Relaxed structures: R-3m RbTmO2(0001) on P63/mmc WSe2(0001)

2 cells of RbTmO2(0001) on 2 of WSe2(0001), with [11-20] along [11-20]; the film is strained by −3.0% and −3.0% in the plane and +1.7% along its normal. The learned potential PET-MAD placed the film on the substrate, for up to three pairs of terminations. DFT then relaxed up to 6 Å on each side of the interface, with the rest of the substrate held and the rest of the film rigid, and the same atoms of each slab alone.

The interface (12 O, 6 Rb, 16 Se, 6 Tm and 8 W atoms), relaxed in r2SCAN+rVV10:
48
Lattice="3.2993 0 0 0 5.7146 0 0 0 60.48" pbc="T T F"
Se 1.656 0.946 7.372
Se 0.006 3.803 7.372
W 0.004 1.898 9.035
W 1.653 4.755 9.035
Se 1.653 0.945 10.696
Se 0.004 3.803 10.696
Se 0 1.905 14.012
Se 1.65 4.762 14.012
W 1.65 0.952 15.678
W 0 3.81 15.678
Se 0 1.905 17.344
Se 1.65 4.762 17.344
Se 1.65 0.952 20.553
Se 0 3.81 20.553
W 0 1.905 22.22
W 1.65 4.762 22.22
Se 1.65 0.952 23.886
Se 0 3.81 23.886
Se 0.004 1.871 27.172
Se 1.653 4.728 27.177
W 1.653 0.923 28.845
W 0.004 3.77 28.845
Se 0.004 1.867 30.515
Se 1.654 4.73 30.507
Rb 0.012 3.794 33.788
O 1.661 2.773 35.664
O 0.012 5.518 35.755
Tm 0.011 1.748 36.76
Tm 1.661 4.623 36.901
O 1.661 0.84 37.983
O 0.012 3.633 38.032
Rb 1.662 2.71 40.105
Rb 0.012 5.567 40.105
O 0.011 1.758 42.223
O 1.661 4.615 42.223
Tm 1.661 0.805 43.389
Tm 0.011 3.662 43.389
O 1.661 2.71 44.555
O 0.011 5.568 44.555
Rb 0.012 1.757 46.672
Rb 1.662 4.615 46.672
O 0.008 3.694 48.732
O 1.658 0.77 48.78
Tm 1.661 2.701 49.912
Tm 0.011 5.575 50.055
O 0.01 1.807 51.111
O 1.66 4.554 51.2
Rb 0.011 3.54 53.067

The strained slab of R-3m RbTmO2(0001) alone (12 O, 6 Rb and 6 Tm atoms), relaxed in r2SCAN+rVV10:
24
Lattice="3.2993 0 0 0 5.7146 0 0 0 33.6" pbc="T T F"
Rb 0.013 3.787 7.259
O 1.662 2.77 9.051
O 0.012 5.513 9.148
Tm 0.012 1.74 10.173
Tm 1.662 4.62 10.317
O 1.662 0.837 11.378
O 0.012 3.626 11.426
Rb 1.662 2.705 13.519
Rb 0.013 5.562 13.519
O 0.012 1.753 15.637
O 1.661 4.611 15.637
Tm 1.661 0.8 16.803
Tm 0.012 3.658 16.803
O 1.662 2.706 17.97
O 0.012 5.563 17.97
Rb 0.013 1.753 20.086
Rb 1.662 4.61 20.086
O 0.008 3.689 22.146
O 1.658 0.765 22.194
Tm 1.661 2.697 23.327
Tm 0.011 5.571 23.469
O 0.011 1.802 24.525
O 1.66 4.55 24.614
Rb 0.011 3.536 26.482
